Relaxed structures from a DFT study of the reaction O-H* + TiCl4 → O-TiCl3* + HCl (first ligand exchange) on hydroxylated monoclinic HfO2(-111), with 2.3 terminal OH and 2.3 bridging OH per nm²

They can include metastable forms and reference structures, such as a clean host or a free molecule. Learned potentials proposed many of the starting structures, and made any amorphous part.

A slab (Cl3H11Hf36O78Ti), relaxed in r2SCAN+rVV10 with the first 45 atoms held:
129
Lattice="11.8704 0 0 -4.9449 11.0328 0 0 0 27.5" pbc="T T F"
H 5.751 0.775 6.004
H 0.148 4.439 6
H 6.411 8.122 6.001
O 6.536 0.742 6.556
O 0.933 4.409 6.553
O 7.196 8.091 6.554
H 7.313 2.317 6.789
H 1.708 5.995 6.787
H -3.897 9.674 6.787
O 7.827 3.063 7.194
O 2.221 6.74 7.193
O -3.384 10.418 7.194
O 10.59 0.437 7.717
O 4.985 4.115 7.717
O -0.62 7.793 7.717
O 4.18 0.523 7.891
O -1.425 4.201 7.891
O 4.84 7.878 7.891
O 1.743 1.992 8.309
Hf 9.5 2.307 8.263
O 8.008 5.67 8.308
Hf 3.895 5.984 8.263
O 2.403 9.348 8.307
Hf -1.71 9.662 8.263
Hf 6.26 0.164 8.485
O 8.253 0.694 8.528
Hf 3.756 2.563 8.468
Hf 0.655 3.841 8.484
O 2.648 4.372 8.528
Hf -1.849 6.241 8.467
Hf 6.92 7.519 8.484
O -2.957 8.05 8.527
Hf 4.416 9.918 8.467
Hf 0.508 0.409 8.787
Hf 6.774 4.087 8.787
Hf 1.168 7.764 8.787
O 5.817 2.115 9.188
O 0.213 5.793 9.187
O 6.478 9.47 9.187
O -0.555 2.245 9.378
O 5.71 5.923 9.378
O 0.105 9.6 9.378
O 8.502 3.201 9.728
O 2.897 6.879 9.728
O -2.708 10.556 9.728
O 3.696 2.757 10.429
O -1.909 6.449 10.438
O 4.362 10.119 10.435
O 6.606 0.14 10.788
O 1.006 3.821 10.784
O 7.285 7.512 10.802
O 0.209 0.29 10.943
O 6.475 3.983 10.937
O 0.862 7.663 10.941
Hf 5.493 1.975 11.29
Hf -0.12 5.658 11.304
Hf 6.152 9.332 11.296
Hf -0.267 2.273 11.539
Hf 5.999 5.963 11.541
O 4.223 0.412 11.629
O -1.382 4.084 11.609
O 4.884 7.774 11.605
Hf 0.386 9.634 11.585
O 9.627 1.672 11.665
Hf 8.513 3.485 11.749
O 4.023 5.369 11.668
Hf 2.9 7.182 11.747
O -1.592 9.031 11.685
Hf -2.688 10.846 11.755
Hf 8.357 0.118 11.98
Hf 2.757 3.81 11.963
Hf -2.827 7.455 12.012
O 1.778 1.783 12.355
O 8.042 5.469 12.366
O 2.417 9.16 12.359
O 7.23 1.941 12.488
O 1.632 5.641 12.485
O -3.974 9.305 12.546
O 4.56 3.026 12.822
O -1.059 6.654 12.866
O 5.21 10.346 12.854
O -0.282 2.526 13.563
O 5.997 6.246 13.572
O 0.333 9.869 13.629
O 8.798 3.473 13.894
O 3.211 7.201 13.907
O 2.42 3.693 14.037
O -2.379 10.857 13.966
O -3.138 7.35 14.138
O 3.089 11.023 14.077
Hf 1.47 1.695 14.494
Hf 7.734 5.334 14.491
Hf 2.109 9.037 14.502
O 5.599 1.415 14.745
O -0.004 5.042 14.745
Hf 7.596 1.92 14.811
Hf 4.497 3.263 14.774
Hf 1.991 5.604 14.795
O 6.271 8.755 14.795
Hf -3.645 9.303 14.758
Hf 5.14 10.569 14.815
Hf -1.087 6.807 14.887
O 0.243 0.095 14.989
Hf -1.267 3.432 15.036
O 6.515 3.777 14.982
Hf 4.994 7.152 15.033
O 0.908 7.432 14.963
Hf -0.583 10.921 15.143
O 9.672 1.552 15.414
O 4.069 5.266 15.392
O 3.264 1.768 15.48
O 9.502 5.24 15.514
O -1.558 8.925 15.575
O 3.926 9.013 15.556
O 0.428 2.701 16.08
O 6.674 6.354 16.098
O 1.152 10.069 16.071
H 0.944 3.451 16.489
H 7.183 7.018 16.593
H 1.646 10.777 16.551
O 7.313 1.379 16.74
O 1.729 4.962 16.699
O -3.76 8.779 16.804
H 8.067 1.388 17.335
H 2.485 4.939 17.29
Ti -2.175 8.816 17.502
Cl -0.926 6.848 17.566
Cl -1.322 10.98 17.695
Cl -2.615 8.696 19.695
